Relaxed structures from a DFT study of the N vacancy at the threading screw (c-type) dislocation in GaN (P63mc)

They can include metastable forms and reference structures, such as a clean host or a free molecule. Learned potentials proposed many of the starting structures, and made any amorphous part.

The defect in the dipole's cell (Ga336N335, charge +1), relaxed in r2SCAN:
671
Lattice="17.5781 -19.2567 2.5678 20.6375 19.2567 -2.5087 0 0 10.3674" pbc="T T T"
N 15.385 13.296 -1.404
N 16.966 10.536 -1.345
N 23.314 10.56 -1.301
N 24.897 13.325 -1.29
N 20.139 10.552 -1.245
N 18.549 13.312 -1.193
N 21.725 13.321 -1.161
N 23.298 16.09 -0.989
Ga 13.747 8.697 -0.927
Ga 26.519 8.726 -0.877
N 20.125 16.078 -0.946
Ga 15.347 11.443 -0.81
Ga 15.341 5.949 -0.665
Ga 24.918 5.982 -0.664
Ga 16.939 8.7 -0.689
Ga 23.328 8.724 -0.663
Ga 24.926 11.473 -0.728
Ga 20.134 8.715 -0.599
Ga 18.538 11.455 -0.623
Ga 21.733 11.466 -0.597
Ga 16.943 14.199 -0.579
Ga 18.537 5.963 -0.511
Ga 21.729 5.976 -0.509
Ga 20.135 14.205 -0.46
Ga 23.327 14.218 -0.508
N 4.253 3.243 -0.253
Ga 16.947 3.213 -0.331
Ga 20.136 3.224 -0.278
Ga 23.317 3.239 -0.337
Ga 18.538 16.944 -0.234
Ga 21.718 16.96 -0.222
Ga 12.195 0.461 0.016
Ga 15.379 0.467 -0.013
Ga 18.558 0.47 0
Ga 21.723 0.481 0.011
Ga 24.86 0.504 -0.004
N 32.806 3.189 0.046
N 7.498 3.234 0.053
N 9.264 0.39 0.23
Ga 2.641 2.289 0.233
Ga 5.833 2.288 0.35
Ga 23.365 -2.266 0.371
Ga 34.469 2.26 0.408
Ga 13.821 -2.284 0.478
N 9.053 5.957 0.493
N 31.225 5.953 0.5
Ga 26.519 -2.242 0.61
Ga 31.241 2.209 0.691
N 29.581 3.182 0.709
N 10.62 8.715 0.684
N 29.656 8.725 0.749
Ga 24.962 -5.023 0.769
N 8.947 -3.148 0.775
N 10.739 3.219 0.8
N 7.43 -5.929 0.922
Ga 12.241 -5.024 0.908
Ga 10.633 -2.244 0.936
Ga 9.053 2.387 0.867
Ga 7.397 5.035 0.866
Ga 32.868 5.016 0.865
N 12.22 5.951 0.963
N 28.066 5.958 0.955
N 13.789 8.709 1.029
Ga 10.649 -7.772 1.146
N 31.401 -3.193 1.119
Ga 8.986 7.784 1.14
N 26.486 8.728 1.078
N 15.38 11.464 1.143
Ga 28.122 -5.051 1.171
N 24.899 11.494 1.227
N 5.816 -3.167 1.316
Ga 29.704 5.005 1.342
N 15.368 5.927 1.292
N 24.896 5.961 1.29
N 16.958 8.698 1.265
N 23.31 8.723 1.291
N 18.55 11.467 1.33
Ga 29.735 -7.8 1.428
Ga 9.063 -4.986 1.364
Ga 29.695 -2.443 1.432
N 13.797 3.141 1.432
N 26.476 3.191 1.369
Ga 10.582 5.027 1.383
N 18.546 5.938 1.443
N 21.723 5.951 1.445
N 20.134 8.709 1.354
N 21.723 11.48 1.356
N 16.973 14.227 1.373
N 23.309 14.251 1.446
Ga 7.477 -7.773 1.503
N 34.529 -3.174 1.518
Ga 12.161 7.791 1.526
N 20.137 14.236 1.493
N 16.965 3.169 1.626
N 23.315 3.189 1.618
Ga 28.114 7.8 1.559
Ga 13.75 10.544 1.635
Ga 31.332 -5.076 1.662
N 7.166 -0.373 1.66
N 20.142 3.183 1.677
Ga 26.523 10.564 1.722
N 18.548 16.991 1.719
N 21.716 17 1.732
Ga 5.879 -5.033 1.786
N 4.173 -0.392 1.805
N 28.1 0.351 1.787
Ga 26.518 5.059 1.834
Ga 15.343 7.786 1.832
Ga 15.356 13.277 1.827
Ga 7.401 -2.254 1.887
N 1.042 -0.414 1.856
N 32.949 -0.388 1.883
N 36.111 -0.424 1.926
N 15.406 0.396 1.943
Ga 28.065 2.228 1.897
Ga 13.748 5.03 1.861
Ga 24.926 7.813 1.856
Ga 16.944 10.535 1.884
Ga 23.333 10.559 1.929
Ga 24.931 13.316 1.938
N 12.247 0.291 1.971
N 18.575 0.42 1.956
N 21.748 0.427 1.967
N 24.914 0.417 1.951
Ga 12.229 2.22 2.049
Ga 18.539 7.794 1.993
Ga 21.734 7.806 2.002
Ga 20.138 10.546 1.986
Ga 18.544 13.283 2.037
Ga 16.944 5.044 2.092
Ga 23.329 5.062 2.09
Ga 21.736 13.299 2.069
Ga 4.257 -2.281 2.188
Ga 32.931 -2.307 2.154
N 2.627 2.351 2.189
Ga 20.138 5.053 2.161
Ga 23.329 16.054 2.238
N 15.4 -16.034 2.321
N 18.615 -16.023 2.255
N 17.009 -2.338 2.273
N 20.197 -2.327 2.255
N 23.393 -2.324 2.33
Ga 8.808 0.345 2.304
Ga 15.375 2.289 2.312
Ga 24.919 2.316 2.284
N 5.81 2.381 2.299
Ga 20.136 16.036 2.283
N 13.832 -2.362 2.43
Ga 18.554 2.301 2.393
Ga 21.737 2.31 2.394
N 34.463 2.334 2.373
N 17.002 -13.292 2.509
N 20.214 -13.283 2.509
N 18.608 -5.073 2.479
N 21.806 -5.065 2.524
N 18.608 -10.55 2.605
N 17.008 -7.816 2.629
N 20.21 -7.808 2.611
N 15.414 -5.083 2.581
N 26.604 -2.327 2.573
Ga 2.619 0.462 2.591
Ga 5.725 0.475 2.582
N 13.789 -13.3 2.669
N 23.428 -13.284 2.685
N 15.401 -10.557 2.689
N 21.816 -10.545 2.678
N 23.412 -7.799 2.745
N 25.003 -5.047 2.724
Ga 13.841 -0.46 2.748
Ga 16.995 -0.454 2.695
Ga 20.164 -0.446 2.698
Ga 23.338 -0.432 2.723
Ga 26.551 -0.391 2.711
Ga 34.586 0.439 2.712
Ga 37.695 0.453 2.676
N 31.266 2.383 2.674
Ga 17.027 -16.974 2.81
N 13.809 -7.82 2.797
N 8.967 2.273 2.823
N 7.425 5.064 2.819
N 32.851 5.088 2.823
N 12.197 -10.545 2.921
N 25.019 -10.542 2.907
N 12.229 -5.093 2.86
N 10.677 -2.423 2.896
Ga 31.752 0.629 2.914
N 26.605 -7.779 3.022
Ga 18.606 -3.203 2.972
Ga 21.787 -3.192 3.005
Ga 4.211 3.216 2.974
Ga 15.422 -14.226 3.137
Ga 18.613 -14.219 3.063
Ga 21.798 -14.217 3.144
N 10.608 -7.775 3.103
N 28.204 -5.008 3.126
Ga 15.438 -3.212 3.063
Ga 10.716 -0.536 3.104
N 9.033 7.773 3.097
Ga 17.017 -11.47 3.24
Ga 20.204 -11.464 3.237
Ga 17.023 -5.963 3.2
Ga 20.202 -5.953 3.175
Ga 24.973 -3.164 3.175
Ga 15.428 -8.721 3.343
Ga 18.612 -8.713 3.254
Ga 21.795 -8.706 3.316
Ga 23.383 -5.943 3.299
N 9.009 -4.993 3.325
N 29.88 -2.275 3.329
Ga 7.382 3.183 3.266
Ga 32.909 3.237 3.252
N 10.628 4.975 3.344
N 29.64 5.026 3.304
Ga 13.827 -11.471 3.396
Ga 23.387 -11.463 3.395
N 29.782 -7.776 3.385
Ga 13.85 -5.976 3.383
Ga 12.299 -3.242 3.362
Ga 24.975 -8.703 3.526
N 7.433 -7.758 3.461
N 12.204 7.758 3.484
N 28.069 7.793 3.516
Ga 12.237 -8.707 3.576
Ga 26.552 -5.93 3.589
N 31.388 -5.031 3.612
Ga 28.14 -3.153 3.649
N 13.788 10.536 3.59
Ga 10.648 -11.472 3.696
Ga 10.654 -5.936 3.728
N 5.845 -4.982 3.744
Ga 8.981 5.929 3.718
Ga 31.287 5.952 3.727
N 26.488 10.563 3.677
N 7.429 -2.172 3.846
N 13.794 4.989 3.819
N 26.457 5.054 3.791
N 15.374 7.769 3.787
N 24.893 7.806 3.811
N 16.962 10.541 3.837
N 15.375 13.311 3.777
Ga 9.063 -8.697 3.908
Ga 28.148 -8.705 3.855
N 27.946 2.291 3.852
Ga 29.605 3.227 3.94
N 18.55 7.783 3.946
Ga 10.572 8.703 3.91
N 20.137 10.554 3.939
N 23.312 10.564 3.883
N 24.896 13.327 3.894
Ga 29.732 -5.95 4.015
Ga 9.08 -3.166 3.979
N 12.241 2.178 3.993
Ga 10.566 3.14 3.993
N 16.964 5.014 4.047
N 23.302 5.04 4.044
N 21.723 7.796 3.956
Ga 29.701 8.721 3.976
N 18.545 13.316 3.991
N 21.722 13.324 4.023
Ga 7.479 -5.932 4.149
N 32.989 -2.264 4.101
N 4.257 -2.233 4.144
N 20.136 5.029 4.115
N 24.869 2.283 4.24
Ga 12.153 5.934 4.19
Ga 28.1 5.977 4.181
N 20.118 16.083 4.239
N 23.295 16.092 4.195
Ga 31.356 -3.246 4.346
Ga 29.787 -0.621 4.287
N 15.38 2.248 4.266
N 18.554 2.265 4.347
N 21.721 2.275 4.348
Ga 13.747 8.701 4.256
Ga 26.519 8.729 4.306
Ga 15.342 11.455 4.37
Ga 5.9 -3.178 4.54
N 2.652 0.502 4.543
N 5.852 0.537 4.514
Ga 15.341 5.951 4.519
Ga 24.912 5.994 4.52
Ga 16.938 8.704 4.493
Ga 23.325 8.729 4.521
Ga 24.926 11.475 4.455
N 16.973 -0.492 4.65
N 37.686 0.491 4.629
Ga 26.475 3.277 4.596
Ga 20.132 8.717 4.585
Ga 18.535 11.458 4.56
Ga 21.731 11.469 4.587
Ga 16.936 14.204 4.605
Ga 34.53 -3.243 4.744
N 13.774 -0.51 4.704
N 20.153 -0.483 4.652
N 23.313 -0.48 4.678
N 26.421 -0.47 4.69
N 31.37 0.382 4.732
N 34.516 0.477 4.666
Ga 13.74 3.201 4.655
Ga 18.536 5.964 4.672
Ga 21.727 5.978 4.675
Ga 20.131 14.209 4.723
Ga 23.325 14.219 4.675
N 17.017 -16.919 4.768
Ga 23.314 3.242 4.845
N 18.596 -3.228 4.927
Ga 7.51 -0.404 4.899
Ga 27.978 0.578 4.904
N 4.253 3.243 4.931
Ga 16.948 3.214 4.853
Ga 20.136 3.225 4.905
Ga 18.527 16.952 4.95
N 18.608 -14.174 5.017
N 15.389 -3.234 5.019
N 21.802 -3.222 4.962
Ga 4.267 -0.45 5.04
Ga 21.713 16.962 4.962
N 15.409 -14.181 5.093
N 21.805 -14.164 5.097
N 20.21 -5.964 5.13
N 25.022 -3.208 5.137
Ga 1.074 -0.464 5.088
N 10.464 -0.406 5.084
N 17.007 -11.443 5.194
N 20.21 -11.436 5.19
N 18.609 -8.703 5.207
N 17.003 -5.969 5.154
Ga 32.97 -0.548 5.158
Ga 36.119 -0.483 5.166
Ga 12.196 0.462 5.2
Ga 15.38 0.467 5.171
Ga 18.561 0.47 5.184
Ga 21.731 0.482 5.195
Ga 24.879 0.511 5.167
N 7.497 3.233 5.237
N 32.829 3.22 5.212
N 23.414 -11.443 5.349
N 15.403 -8.706 5.297
N 21.816 -8.701 5.27
N 13.793 -5.966 5.339
N 23.42 -5.958 5.256
N 12.164 -3.208 5.325
N 13.805 -11.443 5.351
N 9.264 0.389 5.415
Ga 2.643 2.289 5.417
Ga 15.442 -16.053 5.548
Ga 18.617 -16.046 5.483
N 12.197 -8.705 5.532
N 25.02 -8.708 5.482
N 26.625 -5.941 5.545
Ga 17.002 -2.284 5.502
Ga 20.188 -2.279 5.482
Ga 5.833 2.288 5.534
N 28.281 -3.137 5.61
Ga 23.375 -2.262 5.558
Ga 34.48 2.268 5.597
Ga 17.02 -13.298 5.738
Ga 20.201 -13.292 5.739
N 10.607 -11.467 5.654
N 10.589 -5.938 5.688
Ga 18.607 -5.035 5.709
Ga 13.822 -2.284 5.662
N 9.053 5.954 5.677
N 31.232 5.96 5.686
Ga 18.61 -10.542 5.835
N 28.199 -8.719 5.811
Ga 20.203 -7.786 5.841
Ga 15.423 -5.039 5.812
Ga 21.793 -5.028 5.753
Ga 26.564 -2.219 5.775
Ga 13.843 -13.292 5.894
Ga 23.381 -13.297 5.912
Ga 15.426 -10.544 5.918
Ga 21.795 -10.539 5.907
N 9.019 -8.702 5.865
Ga 17.017 -7.79 5.859
Ga 31.282 2.335 5.938
N 29.591 3.208 5.881
N 10.619 8.708 5.867
N 29.656 8.726 5.932
Ga 13.831 -7.791 6.027
Ga 23.389 -7.782 5.974
N 29.791 -5.944 5.968
Ga 24.975 -5.011 5.952
N 8.946 -3.147 5.959
Ga 9.053 2.385 6.05
N 10.739 3.217 5.984
Ga 7.396 5.034 6.049
Ga 12.238 -10.543 6.147
Ga 24.98 -10.548 6.134
N 7.429 -5.928 6.105
Ga 12.241 -5.023 6.091
Ga 10.633 -2.244 6.12
Ga 32.884 5.038 6.063
N 12.221 5.948 6.147
N 28.064 5.961 6.136
Ga 26.567 -7.776 6.247
N 13.791 8.701 6.212
Ga 10.649 -7.77 6.33
Ga 28.151 -4.985 6.334
N 31.362 -3.145 6.293
Ga 8.985 7.78 6.323
N 26.485 8.728 6.261
N 15.39 11.442 6.324
N 16.962 8.689 6.448
N 24.9 11.494 6.41
Ga 9.063 -4.985 6.548
N 5.815 -3.166 6.499
Ga 29.706 5.032 6.535
N 15.369 5.923 6.476
N 24.901 5.953 6.475
N 20.137 8.707 6.538
N 23.312 8.72 6.475
N 18.553 11.464 6.514
N 21.725 11.479 6.54
Ga 29.735 -7.787 6.613
N 13.798 3.139 6.616
N 26.491 3.173 6.551
Ga 10.582 5.025 6.566
N 18.549 5.934 6.627
N 21.727 5.947 6.629
N 16.978 14.224 6.559
N 23.311 14.251 6.63
Ga 7.477 -7.771 6.687
N 34.517 -3.168 6.701
Ga 29.725 -2.207 6.734
Ga 12.162 7.787 6.71
Ga 28.112 7.803 6.744
N 20.14 14.235 6.676
Ga 31.321 -5.03 6.833
N 7.164 -0.373 6.844
N 16.968 3.167 6.81
N 23.328 3.181 6.803
Ga 13.755 10.535 6.816
N 28.231 0.361 6.903
N 20.148 3.179 6.861
Ga 26.523 10.564 6.906
N 18.553 16.99 6.902
N 21.718 17 6.916
Ga 5.878 -5.032 6.97
N 1.03 -0.411 7.042
N 4.168 -0.392 6.989
Ga 13.749 5.028 7.045
Ga 26.523 5.056 7.025
Ga 15.345 7.782 7.015
Ga 24.928 7.809 7.041
Ga 15.374 13.248 7.006
Ga 7.4 -2.254 7.071
N 32.884 -0.38 7.103
N 36.075 -0.414 7.12
N 15.409 0.395 7.127
N 18.583 0.418 7.14
N 24.975 0.408 7.133
Ga 28.111 2.292 7.081
Ga 16.951 10.524 7.068
Ga 23.334 10.558 7.113
Ga 24.932 13.316 7.122
N 29.513 -0.281 7.247
N 12.248 0.29 7.155
N 21.769 0.424 7.151
Ga 12.229 2.219 7.233
Ga 18.542 7.789 7.177
Ga 21.736 7.803 7.186
Ga 20.141 10.544 7.169
Ga 18.549 13.281 7.219
Ga 32.909 -2.305 7.345
Ga 16.946 5.041 7.276
Ga 20.141 5.05 7.345
Ga 23.332 5.057 7.274
Ga 21.739 13.298 7.252
N 18.617 -16.022 7.439
Ga 4.255 -2.281 7.372
N 20.204 -2.327 7.438
N 2.624 2.351 7.373
Ga 23.33 16.054 7.421
N 15.407 -16.03 7.504
N 17.012 -2.338 7.457
N 23.41 -2.326 7.515
Ga 8.807 0.345 7.489
Ga 15.377 2.288 7.496
Ga 24.929 2.309 7.477
N 5.809 2.381 7.483
Ga 20.139 16.035 7.466
N 13.833 -2.362 7.613
Ga 18.558 2.299 7.577
Ga 21.743 2.307 7.579
N 34.452 2.339 7.552
N 17.005 -13.29 7.692
N 20.215 -13.283 7.693
N 18.61 -5.072 7.663
N 21.808 -5.064 7.708
N 18.609 -10.549 7.789
N 17.009 -7.814 7.812
N 20.211 -7.807 7.794
N 15.415 -5.082 7.765
N 26.655 -2.35 7.751
Ga 2.612 0.462 7.775
Ga 5.723 0.475 7.766
N 13.796 -13.291 7.852
N 23.427 -13.287 7.869
N 15.404 -10.554 7.872
N 21.816 -10.545 7.861
N 23.412 -7.8 7.928
N 25.007 -5.052 7.906
Ga 13.842 -0.46 7.932
Ga 17 -0.454 7.878
Ga 20.175 -0.446 7.881
Ga 23.362 -0.434 7.907
Ga 26.57 -0.428 7.938
Ga 34.504 0.444 7.898
Ga 31.358 0.529 7.922
Ga 37.672 0.453 7.859
N 31.253 2.4 7.89
Ga 17.031 -16.973 7.996
N 13.81 -7.819 7.981
N 12.23 -5.093 8.043
N 8.967 2.272 8.006
N 7.424 5.063 8.003
N 32.85 5.068 8.018
N 12.199 -10.542 8.104
N 25.016 -10.548 8.089
N 10.677 -2.422 8.079
Ga 18.614 -14.219 8.247
N 26.601 -7.797 8.203
Ga 15.44 -3.211 8.246
Ga 18.61 -3.202 8.156
Ga 21.795 -3.191 8.189
Ga 4.209 3.215 8.158
Ga 15.427 -14.223 8.323
Ga 21.798 -14.218 8.328
N 10.608 -7.775 8.287
N 28.197 -5.064 8.298
Ga 10.716 -0.536 8.287
N 9.031 7.77 8.281
Ga 17.019 -11.469 8.424
Ga 20.204 -11.464 8.421
Ga 18.612 -8.712 8.437
Ga 17.024 -5.961 8.384
Ga 20.203 -5.952 8.359
Ga 24.993 -3.169 8.354
Ga 7.381 3.182 8.45
Ga 15.43 -8.719 8.527
Ga 21.795 -8.706 8.499
Ga 23.384 -5.943 8.482
N 9.01 -4.993 8.508
Ga 12.3 -3.242 8.546
Ga 32.891 3.198 8.457
N 10.627 4.974 8.528
N 29.631 5.021 8.493
Ga 13.831 -11.465 8.582
Ga 23.385 -11.466 8.578
N 7.433 -7.758 8.644
N 29.784 -7.796 8.57
Ga 13.851 -5.975 8.567
Ga 24.971 -8.711 8.708
N 29.923 -2.499 8.664
N 12.203 7.756 8.668
N 28.067 7.79 8.701
Ga 12.238 -8.705 8.76
Ga 26.548 -5.954 8.763
N 31.419 -5.092 8.787
N 13.79 10.531 8.773
Ga 10.65 -11.465 8.881
Ga 10.654 -5.935 8.912
N 5.845 -4.982 8.928
Ga 28.164 -3.242 8.851
Ga 8.98 5.927 8.902
Ga 31.286 5.942 8.911
N 26.488 10.56 8.861
Ga 28.146 -8.714 9.037
N 7.43 -2.172 9.03
N 27.962 2.217 9.027
N 13.794 4.988 9.002
N 26.463 5.03 8.978
N 15.375 7.766 8.971
N 24.896 7.798 8.995
Ga 9.063 -8.696 9.093
Ga 29.598 3.213 9.137
N 18.551 7.781 9.13
N 21.724 7.794 9.139
Ga 10.57 8.698 9.095
Ga 29.745 -5.97 9.188
Ga 9.08 -3.166 9.163
N 12.24 2.178 9.177
Ga 10.565 3.139 9.176
N 16.964 5.014 9.231
N 23.303 5.035 9.227
Ga 29.7 8.718 9.16
Ga 7.479 -5.932 9.333
N 32.993 -2.274 9.292
N 4.258 -2.233 9.328
Ga 29.686 -0.722 9.32
N 20.136 5.027 9.298
N 15.379 2.247 9.45
N 24.869 2.271 9.427
Ga 12.152 5.932 9.374
Ga 28.099 5.972 9.369
Ga 31.407 -3.325 9.544
N 18.553 2.265 9.531
N 21.721 2.273 9.532
Ga 5.9 -3.177 9.724
N 2.651 0.502 9.727
N 5.852 0.537 9.698
N 16.97 -0.492 9.833
N 20.147 -0.485 9.834
N 34.501 0.476 9.849
N 37.681 0.49 9.812
Ga 13.74 3.2 9.838
Ga 26.502 3.235 9.783
Ga 34.537 -3.24 9.927
N 13.772 -0.51 9.888
N 23.298 -0.485 9.856
N 26.369 -0.524 9.878
N 31.274 0.366 9.901
N 17.012 -16.919 9.952
N 18.592 -3.229 10.11
N 21.794 -3.227 10.145
Ga 7.51 -0.403 10.082
N 18.607 -14.175 10.201
N 15.388 -3.235 10.203
Ga 4.266 -0.45 10.223
N 15.407 -14.183 10.277
N 21.804 -14.165 10.281
N 17.001 -5.97 10.338
N 20.207 -5.966 10.313
N 25.001 -3.23 10.314
Ga 1.07 -0.463 10.268
Ga 32.902 -0.507 10.266
Ga 36.105 -0.482 10.334
N 10.463 -0.406 10.267
Ga 27.971 0.428 10.253
N 17.006 -11.444 10.378
N 20.209 -11.438 10.374
N 18.607 -8.705 10.39
N 23.412 -5.967 10.438
N 13.803 -11.448 10.536
N 23.411 -11.447 10.533
N 15.402 -8.708 10.481
N 21.812 -8.705 10.453
N 13.793 -5.967 10.523
N 12.164 -3.209 10.509
Ga 15.43 -16.058 10.731
Ga 18.612 -16.048 10.667
N 12.197 -8.708 10.716
N 25.012 -8.717 10.665
N 26.606 -5.966 10.726
Ga 17 -2.285 10.686
Ga 20.184 -2.28 10.666
N 10.606 -11.472 10.838
N 28.207 -3.212 10.82
Ga 17.018 -13.301 10.922
Ga 20.199 -13.294 10.922
N 10.589 -5.939 10.871
Ga 18.605 -5.036 10.893
Ga 21.788 -5.031 10.937
Ga 18.608 -10.544 11.019
N 9.019 -8.705 11.049
N 28.195 -8.725 10.996
Ga 17.016 -7.792 11.043
Ga 20.201 -7.788 11.025
Ga 15.422 -5.04 10.995
Ga 13.837 -13.3 11.08
Ga 23.38 -13.3 11.095
Ga 15.424 -10.547 11.103
Ga 21.793 -10.542 11.091
Ga 13.83 -7.793 11.211
Ga 23.384 -7.788 11.157
N 29.787 -5.955 11.151
Ga 24.977 -10.554 11.318
Ga 12.237 -10.547 11.332
Ga 26.558 -7.793 11.433
